Relaxed structures from a DFT study of interstitial Co at the Frank partial of interstitial type in Si (Fd-3m)

They can include metastable forms and reference structures, such as a clean host or a free molecule. Learned potentials proposed many of the starting structures, and made any amorphous part.

The defect in the dipole's cell (CoSi624, charge +3, net moment 2 μB), relaxed in r2SCAN:
625
Lattice="20.0514 -20.3168 -0.0005 20.2121 20.3168 -0.0013 0 0 15.3992" pbc="T T T"
Si 25.363 -12.394 0.024
Si 18.652 -9.756 0.017
Si 14.123 -9.159 0.002
Si 20.9 -9.01 0.039
Si 14.139 -6.768 0.041
Si 25.572 6.779 0.037
Si 18.804 9.015 0.037
Si 25.585 9.175 -0.001
Si 21.052 9.764 0.015
Si 14.335 12.395 0.022
Si 25.373 -10.05 0.059
Si 27.661 -9.528 0.099
Si 27.651 -7.145 0.112
Si 20.921 -6.66 0.077
Si 29.921 -6.574 0.119
Si 23.2 -5.977 0.096
Si 16.373 -5.897 0.066
Si 23.238 -3.601 0.133
Si 16.386 -3.518 0.116
Si 11.805 -2.813 0.119
Si 18.663 -2.739 0.125
Si 21.05 2.746 0.126
Si 27.901 2.817 0.108
Si 23.332 3.525 0.116
Si 16.462 3.6 0.137
Si 23.338 5.906 0.063
Si 16.503 5.976 0.098
Si 9.78 6.556 0.131
Si 18.782 6.664 0.076
Si 12.049 7.134 0.117
Si 12.04 9.518 0.1
Si 14.327 10.049 0.058
Si 29.932 -4.18 0.155
Si 25.524 -2.9 0.156
Si 18.715 -0.367 0.187
Si 20.99 0.374 0.185
Si 14.174 2.892 0.166
Si 9.767 4.156 0.178
Si 25.502 -0.478 0.259
Si 14.183 0.472 0.276
Si 11.922 -0.297 0.423
Si 27.756 0.288 0.387
Si 31.302 1.375 1.444
Si 8.306 -1.344 1.471
Si 6.018 -1.138 1.598
Si 33.609 1.175 1.635
Si 35.814 -1.936 1.747
Si 33.695 -1.093 1.68
Si 5.964 1.127 1.666
Si 3.853 1.959 1.741
Si 37.815 1.982 1.734
Si 22.087 18.345 1.733
Si 19.751 -19.147 1.755
Si 17.57 -15.993 1.835
Si 6.386 -4.769 1.838
Si 8.505 -3.64 1.839
Si 31.235 3.715 1.824
Si 33.353 4.812 1.837
Si 22.132 16.003 1.833
Si 19.938 19.157 1.752
Si 24.123 -16.056 1.874
Si 19.765 -15.201 1.856
Si 13.098 -13.18 1.858
Si 26.445 -13.249 1.949
Si 19.757 -12.87 1.898
Si 15.281 -12.218 1.886
Si 21.992 -12.145 1.921
Si 15.282 -9.862 1.924
Si 10.813 -9.563 1.885
Si 17.509 -9.012 1.946
Si 10.861 -7.184 1.885
Si 33.324 -4.733 1.896
Si 35.619 -4.243 1.869
Si 6.371 4.74 1.905
Si 28.827 7.24 1.853
Si 22.2 9.025 1.943
Si 28.886 9.618 1.88
Si 24.426 9.883 1.92
Si 17.707 12.15 1.919
Si 24.433 12.241 1.884
Si 19.943 12.878 1.895
Si 26.613 13.222 1.862
Si 13.252 13.253 1.946
Si 19.936 15.21 1.852
Si 28.741 -10.443 2.029
Si 22.009 -9.81 1.961
Si 24.285 -9.19 1.985
Si 30.999 -7.5 2.034
Si 24.299 -6.83 2.018
Si 17.523 -6.652 1.987
Si 26.58 -6.224 2.041
Si 12.984 -6.027 1.969
Si 19.784 -5.881 2.005
Si 12.973 -3.592 2.034
Si 19.814 -3.518 2.046
Si 15.233 -2.736 2.048
Si 24.493 2.741 2.05
Si 19.894 3.525 2.045
Si 26.769 3.587 2.04
Si 19.924 5.888 2.004
Si 26.731 6.034 1.967
Si 13.114 6.202 2.046
Si 22.186 6.663 1.983
Si 15.396 6.821 2.02
Si 8.702 7.492 2.041
Si 15.414 9.185 1.985
Si 17.69 9.813 1.959
Si 10.961 10.435 2.028
Si 26.603 -3.823 2.07
Si 28.885 -3.209 2.11
Si 22.102 -2.792 2.062
Si 22.127 -0.415 2.117
Si 17.577 0.42 2.12
Si 17.605 2.796 2.065
Si 10.799 3.152 2.137
Si 13.08 3.796 2.082
Si 15.31 -0.341 2.174
Si 24.394 0.343 2.165
Si 28.768 -0.792 2.344
Si 10.885 0.715 2.422
Si 8.834 -0.076 3.335
Si 30.778 -0.011 3.282
Si 5.038 -1.927 3.545
Si 32.522 -1.583 3.62
Si 2.881 -1.16 3.648
Si 36.805 1.173 3.647
Si 7.165 1.592 3.584
Si 34.65 1.954 3.551
Co 30.534 2.266 3.611
Si 20.765 -18.34 3.682
Si 36.835 -1.142 3.663
Si 2.852 1.156 3.668
Si 18.924 18.35 3.68
Si 20.837 -15.998 3.778
Si 23.056 -15.26 3.802
Si 16.489 -15.221 3.769
Si 16.44 -12.899 3.809
Si 23.081 -12.945 3.844
Si 18.652 -12.095 3.827
Si 11.969 -10.192 3.815
Si 9.712 -6.539 3.801
Si 5.183 -4.218 3.754
Si 9.733 -4.148 3.787
Si 32.244 -3.88 3.821
Si 7.448 3.881 3.826
Si 34.533 4.245 3.758
Si 29.963 4.38 3.825
Si 29.998 6.721 3.789
Si 32.17 7.768 3.795
Si 25.585 9.175 3.848
Si 27.74 10.255 3.812
Si 21.054 12.106 3.823
Si 27.788 12.62 3.793
Si 23.267 12.915 3.804
Si 16.616 12.954 3.839
Si 23.227 15.238 3.764
Si 16.64 15.271 3.795
Si 18.86 16.006 3.772
Si 25.364 -12.393 3.874
Si 25.373 -10.049 3.91
Si 18.652 -9.755 3.869
Si 14.133 -9.147 3.853
Si 20.9 -9.011 3.89
Si 14.143 -6.759 3.892
Si 20.92 -6.661 3.928
Si 23.198 -5.981 3.947
Si 16.377 -5.893 3.916
Si 27.977 2.72 3.935
Si 23.338 5.905 3.91
Si 16.502 5.976 3.948
Si 18.782 6.664 3.925
Si 25.572 6.78 3.884
Si 18.803 9.015 3.886
Si 12.039 9.518 3.95
Si 21.052 9.765 3.864
Si 14.327 10.048 3.908
Si 14.335 12.394 3.87
Si 27.662 -9.526 3.951
Si 27.652 -7.143 3.965
Si 29.921 -6.57 3.975
Si 29.931 -4.172 4.016
Si 23.235 -3.608 3.984
Si 16.388 -3.515 3.966
Si 25.522 -2.916 4.008
Si 11.805 -2.814 3.969
Si 18.665 -2.738 3.975
Si 18.716 -0.367 4.037
Si 20.992 0.375 4.035
Si 21.048 2.746 3.973
Si 14.173 2.892 4.016
Si 23.33 3.524 3.96
Si 16.461 3.6 3.987
Si 9.766 4.156 4.029
Si 9.779 6.556 3.981
Si 12.048 7.134 3.967
Si 25.509 -0.502 4.111
Si 14.182 0.472 4.126
Si 27.781 0.223 4.241
Si 11.921 -0.298 4.274
Si 8.304 -1.344 5.322
Si 6.016 -1.138 5.448
Si 33.729 -1.102 5.537
Si 5.963 1.127 5.516
Si 33.732 1.166 5.481
Si 31.452 1.378 5.461
Si 19.749 -19.146 5.603
Si 35.841 -1.946 5.592
Si 3.853 1.959 5.591
Si 37.814 1.983 5.583
Si 22.087 18.346 5.582
Si 19.937 19.158 5.6
Si 24.123 -16.056 5.725
Si 17.571 -15.992 5.691
Si 19.766 -15.2 5.708
Si 13.101 -13.183 5.725
Si 19.759 -12.869 5.75
Si 15.282 -12.217 5.739
Si 10.814 -9.563 5.743
Si 10.862 -7.185 5.738
Si 6.386 -4.769 5.688
Si 33.328 -4.737 5.748
Si 35.625 -4.25 5.719
Si 8.505 -3.64 5.689
Si 31.222 3.706 5.695
Si 33.338 4.811 5.686
Si 28.888 9.616 5.742
Si 24.433 12.241 5.733
Si 19.943 12.877 5.744
Si 26.613 13.222 5.713
Si 19.936 15.209 5.701
Si 22.132 16.004 5.683
Si 26.445 -13.249 5.799
Si 21.994 -12.142 5.772
Si 15.282 -9.861 5.777
Si 22.012 -9.807 5.812
Si 24.288 -9.185 5.836
Si 17.51 -9.012 5.797
Si 17.523 -6.651 5.838
Si 12.984 -6.027 5.821
Si 26.785 3.572 5.842
Si 6.37 4.74 5.755
Si 26.735 6.024 5.801
Si 22.186 6.662 5.831
Si 28.83 7.237 5.752
Si 22.2 9.024 5.791
Si 15.414 9.185 5.834
Si 17.69 9.813 5.808
Si 24.426 9.882 5.769
Si 17.707 12.15 5.766
Si 13.254 13.25 5.795
Si 28.742 -10.443 5.879
Si 31 -7.5 5.887
Si 24.306 -6.822 5.87
Si 26.588 -6.211 5.894
Si 19.784 -5.881 5.856
Si 26.619 -3.806 5.927
Si 12.973 -3.592 5.885
Si 19.815 -3.518 5.896
Si 22.103 -2.791 5.913
Si 15.233 -2.736 5.898
Si 24.502 2.739 5.878
Si 17.605 2.796 5.914
Si 19.894 3.525 5.893
Si 13.08 3.796 5.931
Si 19.924 5.888 5.852
Si 13.114 6.202 5.896
Si 15.396 6.821 5.869
Si 8.702 7.492 5.892
Si 10.961 10.436 5.878
Si 28.901 -3.173 5.978
Si 22.133 -0.415 5.965
Si 15.31 -0.341 6.023
Si 24.402 0.342 6.011
Si 17.577 0.42 5.969
Si 10.799 3.152 5.987
Si 28.811 -0.74 6.258
Si 10.884 0.715 6.272
Si 8.832 -0.075 7.185
Si 30.838 0.047 7.231
Si 5.037 -1.927 7.395
Si 7.162 1.592 7.435
Si 34.683 1.953 7.433
Si 20.763 -18.34 7.533
Si 32.536 -1.591 7.455
Si 2.879 -1.16 7.498
Si 36.842 -1.144 7.517
Si 2.85 1.156 7.518
Si 36.83 1.171 7.511
Si 18.929 18.348 7.531
Si 20.837 -15.998 7.629
Si 16.479 -15.221 7.619
Si 5.183 -4.218 7.604
Si 9.732 -4.147 7.638
Si 29.957 4.174 7.634
Si 34.522 4.243 7.611
Si 29.997 6.567 7.649
Si 32.129 7.73 7.648
Si 27.787 12.622 7.644
Si 23.227 15.238 7.613
Si 16.643 15.266 7.646
Si 18.863 16.005 7.623
Si 23.056 -15.26 7.653
Si 16.441 -12.899 7.662
Si 23.082 -12.945 7.695
Si 25.364 -12.392 7.724
Si 18.652 -12.094 7.678
Si 11.962 -10.222 7.668
Si 18.654 -9.754 7.719
Si 14.123 -9.159 7.704
Si 20.902 -9.008 7.74
Si 14.139 -6.768 7.742
Si 9.711 -6.538 7.653
Si 32.25 -3.882 7.67
Si 7.448 3.881 7.676
Si 25.575 6.773 7.726
Si 18.804 9.016 7.735
Si 25.587 9.17 7.693
Si 21.052 9.764 7.713
Si 27.738 10.257 7.668
Si 21.054 12.105 7.673
Si 14.337 12.393 7.721
Si 23.267 12.915 7.654
Si 16.618 12.951 7.689
Si 25.375 -10.048 7.76
Si 27.663 -9.524 7.801
Si 27.655 -7.141 7.816
Si 20.924 -6.657 7.778
Si 29.923 -6.566 7.826
Si 23.203 -5.973 7.797
Si 16.373 -5.897 7.766
Si 23.244 -3.597 7.835
Si 16.386 -3.517 7.816
Si 11.805 -2.813 7.819
Si 18.664 -2.739 7.825
Si 21.053 2.746 7.817
Si 27.904 2.815 7.808
Si 23.337 3.523 7.799
Si 16.461 3.601 7.836
Si 23.34 5.904 7.756
Si 16.503 5.976 7.797
Si 9.779 6.556 7.831
Si 18.782 6.664 7.774
Si 12.049 7.133 7.817
Si 12.04 9.517 7.8
Si 14.327 10.047 7.758
Si 29.936 -4.167 7.871
Si 25.53 -2.892 7.86
Si 18.717 -0.367 7.886
Si 20.993 0.375 7.882
Si 14.174 2.892 7.865
Si 9.766 4.156 7.878
Si 25.52 -0.471 7.967
Si 14.182 0.472 7.975
Si 11.921 -0.298 8.123
Si 27.781 0.295 8.108
Si 8.302 -1.344 9.171
Si 31.388 1.358 9.187
Si 6.014 -1.137 9.298
Si 33.674 1.149 9.315
Si 35.846 -1.952 9.444
Si 33.738 -1.114 9.379
Si 5.959 1.127 9.367
Si 3.847 1.958 9.444
Si 37.826 1.983 9.445
Si 22.087 18.345 9.434
Si 19.758 -19.148 9.461
Si 17.568 -15.992 9.539
Si 6.385 -4.768 9.539
Si 8.504 -3.64 9.539
Si 31.194 3.658 9.532
Si 33.311 4.791 9.538
Si 22.132 16.003 9.533
Si 19.938 19.156 9.453
Si 24.123 -16.057 9.575
Si 19.764 -15.2 9.558
Si 13.088 -13.199 9.569
Si 26.446 -13.249 9.649
Si 19.76 -12.868 9.6
Si 15.271 -12.226 9.588
Si 21.995 -12.142 9.622
Si 15.279 -9.869 9.626
Si 10.811 -9.569 9.59
Si 17.506 -9.015 9.646
Si 10.861 -7.19 9.587
Si 33.331 -4.738 9.599
Si 35.628 -4.254 9.569
Si 6.371 4.74 9.604
Si 28.84 7.216 9.582
Si 22.2 9.023 9.64
Si 28.891 9.598 9.587
Si 24.428 9.879 9.617
Si 17.708 12.148 9.618
Si 24.433 12.238 9.582
Si 19.944 12.877 9.594
Si 26.612 13.222 9.564
Si 13.256 13.251 9.646
Si 19.937 15.208 9.552
Si 28.742 -10.443 9.729
Si 22.012 -9.806 9.662
Si 24.289 -9.183 9.686
Si 31.001 -7.499 9.736
Si 24.307 -6.82 9.719
Si 17.522 -6.654 9.687
Si 26.589 -6.205 9.742
Si 12.982 -6.029 9.67
Si 19.783 -5.881 9.705
Si 12.972 -3.594 9.734
Si 19.815 -3.518 9.745
Si 15.232 -2.736 9.748
Si 24.476 2.744 9.739
Si 19.897 3.525 9.74
Si 26.734 3.604 9.722
Si 19.925 5.888 9.701
Si 26.726 6.043 9.661
Si 13.115 6.202 9.745
Si 22.187 6.661 9.679
Si 15.397 6.821 9.719
Si 8.702 7.492 9.741
Si 15.415 9.185 9.685
Si 17.691 9.812 9.658
Si 10.962 10.436 9.728
Si 26.622 -3.798 9.775
Si 28.901 -3.157 9.826
Si 22.102 -2.79 9.762
Si 22.127 -0.414 9.815
Si 17.577 0.42 9.818
Si 17.606 2.796 9.762
Si 10.8 3.151 9.837
Si 13.081 3.796 9.781
Si 15.31 -0.342 9.872
Si 24.392 0.348 9.863
Si 28.815 -0.719 10.11
Si 10.885 0.715 10.122
Si 8.833 -0.075 11.034
Si 30.856 0.08 11.04
Si 5.036 -1.926 11.246
Si 32.529 -1.585 11.293
Si 7.164 1.593 11.283
Si 34.651 1.942 11.261
Si 20.76 -18.341 11.392
Si 2.878 -1.16 11.35
Si 36.839 -1.145 11.369
Si 2.848 1.155 11.373
Si 36.805 1.171 11.354
Si 18.926 18.348 11.385
Si 20.837 -15.998 11.477
Si 23.056 -15.26 11.502
Si 16.472 -15.225 11.468
Si 16.436 -12.903 11.508
Si 23.082 -12.945 11.544
Si 18.649 -12.096 11.527
Si 11.96 -10.225 11.515
Si 9.711 -6.54 11.501
Si 5.181 -4.217 11.454
Si 9.733 -4.148 11.487
Si 32.25 -3.876 11.518
Si 7.449 3.881 11.525
Si 29.967 4.172 11.481
Si 34.513 4.235 11.454
Si 29.993 6.564 11.494
Si 32.125 7.727 11.493
Si 25.585 9.176 11.547
Si 27.742 10.25 11.512
Si 21.054 12.105 11.523
Si 27.789 12.616 11.492
Si 16.619 12.95 11.541
Si 23.267 12.913 11.504
Si 23.226 15.237 11.464
Si 16.643 15.265 11.497
Si 18.862 16.005 11.473
Si 25.365 -12.392 11.574
Si 25.375 -10.047 11.609
Si 18.652 -9.756 11.568
Si 27.663 -9.524 11.649
Si 14.121 -9.161 11.552
Si 20.9 -9.009 11.589
Si 14.139 -6.77 11.591
Si 20.923 -6.658 11.627
Si 23.202 -5.973 11.646
Si 16.372 -5.898 11.615
Si 23.335 5.907 11.61
Si 16.504 5.976 11.647
Si 18.784 6.664 11.625
Si 25.568 6.783 11.583
Si 18.804 9.015 11.586
Si 12.04 9.516 11.649
Si 21.053 9.763 11.563
Si 14.328 10.048 11.608
Si 14.337 12.394 11.572
Si 27.654 -7.14 11.663
Si 29.922 -6.563 11.674
Si 29.936 -4.164 11.715
Si 23.242 -3.597 11.683
Si 16.385 -3.518 11.665
Si 25.528 -2.891 11.707
Si 11.805 -2.814 11.669
Si 18.663 -2.739 11.674
Si 18.714 -0.368 11.735
Si 20.988 0.375 11.732
Si 21.044 2.747 11.672
Si 27.901 2.825 11.657
Si 14.175 2.892 11.715
Si 23.323 3.527 11.659
Si 16.464 3.6 11.686
Si 9.766 4.156 11.728
Si 9.78 6.556 11.681
Si 12.049 7.133 11.667
Si 25.515 -0.469 11.814
Si 14.183 0.472 11.825
Si 11.922 -0.298 11.973
Si 27.772 0.304 11.951
Si 8.305 -1.343 13.02
Si 31.38 1.365 13.017
Si 6.017 -1.137 13.147
Si 33.725 -1.111 13.224
Si 5.965 1.127 13.216
Si 33.666 1.153 13.165
Si 19.737 -19.148 13.313
Si 35.834 -1.949 13.294
Si 3.855 1.959 13.292
Si 37.797 1.98 13.295
Si 22.084 18.345 13.286
Si 19.933 19.157 13.306
Si 24.123 -16.056 13.424
Si 17.568 -15.994 13.384
Si 19.764 -15.202 13.405
Si 13.089 -13.197 13.413
Si 19.758 -12.87 13.447
Si 15.271 -12.225 13.436
Si 10.811 -9.569 13.437
Si 10.861 -7.19 13.436
Si 6.385 -4.768 13.387
Si 33.328 -4.735 13.447
Si 35.626 -4.253 13.418
Si 8.505 -3.639 13.387
Si 31.194 3.662 13.384
Si 33.311 4.793 13.385
Si 28.841 7.215 13.426
Si 28.891 9.597 13.436
Si 24.433 12.24 13.433
Si 19.944 12.877 13.445
Si 26.612 13.223 13.41
Si 19.935 15.209 13.403
Si 22.131 16.003 13.383
Si 26.446 -13.25 13.498
Si 21.993 -12.143 13.471
Si 15.278 -9.869 13.474
Si 22.011 -9.808 13.51
Si 24.287 -9.185 13.535
Si 17.506 -9.015 13.495
Si 17.521 -6.654 13.536
Si 12.982 -6.03 13.519
Si 6.371 4.74 13.454
Si 26.726 6.044 13.511
Si 22.186 6.662 13.533
Si 22.2 9.024 13.492
Si 15.415 9.185 13.535
Si 17.691 9.813 13.509
Si 24.427 9.881 13.47
Si 17.708 12.149 13.469
Si 13.254 13.253 13.496
Si 28.742 -10.444 13.577
Si 31.001 -7.502 13.582
Si 24.305 -6.822 13.567
Si 26.586 -6.209 13.59
Si 19.782 -5.882 13.554
Si 26.617 -3.803 13.621
Si 12.972 -3.594 13.583
Si 19.813 -3.519 13.595
Si 22.1 -2.791 13.61
Si 15.232 -2.737 13.597
Si 24.476 2.744 13.592
Si 17.605 2.796 13.615
Si 19.895 3.525 13.596
Si 26.736 3.605 13.572
Si 13.081 3.796 13.631
Si 19.924 5.888 13.554
Si 13.115 6.202 13.595
Si 15.397 6.821 13.569
Si 8.702 7.491 13.59
Si 10.962 10.434 13.576
Si 28.896 -3.165 13.67
Si 22.123 -0.415 13.664
Si 15.31 -0.342 13.723
Si 24.386 0.347 13.71
Si 17.577 0.42 13.669
Si 10.8 3.152 13.686
Si 28.796 -0.726 13.939
Si 10.886 0.715 13.971
Si 8.835 -0.076 14.884
Si 30.83 0.073 14.86
Si 5.039 -1.927 15.095
Si 32.513 -1.578 15.142
Si 7.167 1.592 15.134
Si 34.62 1.942 15.124
Si 20.764 -18.341 15.232
Si 2.881 -1.16 15.198
Si 36.827 -1.144 15.22
Si 2.851 1.155 15.217
Si 36.782 1.171 15.214
Si 18.918 18.35 15.236
Si 20.837 -15.999 15.326
Si 16.481 -15.224 15.314
Si 9.711 -6.537 15.349
Si 5.183 -4.218 15.303
Si 9.733 -4.146 15.336
Si 29.963 4.17 15.337
Si 34.525 4.239 15.293
Si 29.997 6.568 15.339
Si 32.128 7.731 15.338
Si 27.787 12.623 15.339
Si 23.227 15.238 15.314
Si 16.64 15.27 15.348
Si 18.86 16.006 15.324
Si 23.055 -15.26 15.351
Si 16.438 -12.902 15.355
Si 23.081 -12.946 15.393
Si 18.65 -12.096 15.376
Si 11.961 -10.221 15.362
Si 32.244 -3.874 15.368
Si 7.449 3.881 15.375
Si 27.737 10.259 15.355
Si 21.054 12.106 15.373
Si 23.267 12.915 15.354
Si 16.617 12.953 15.392
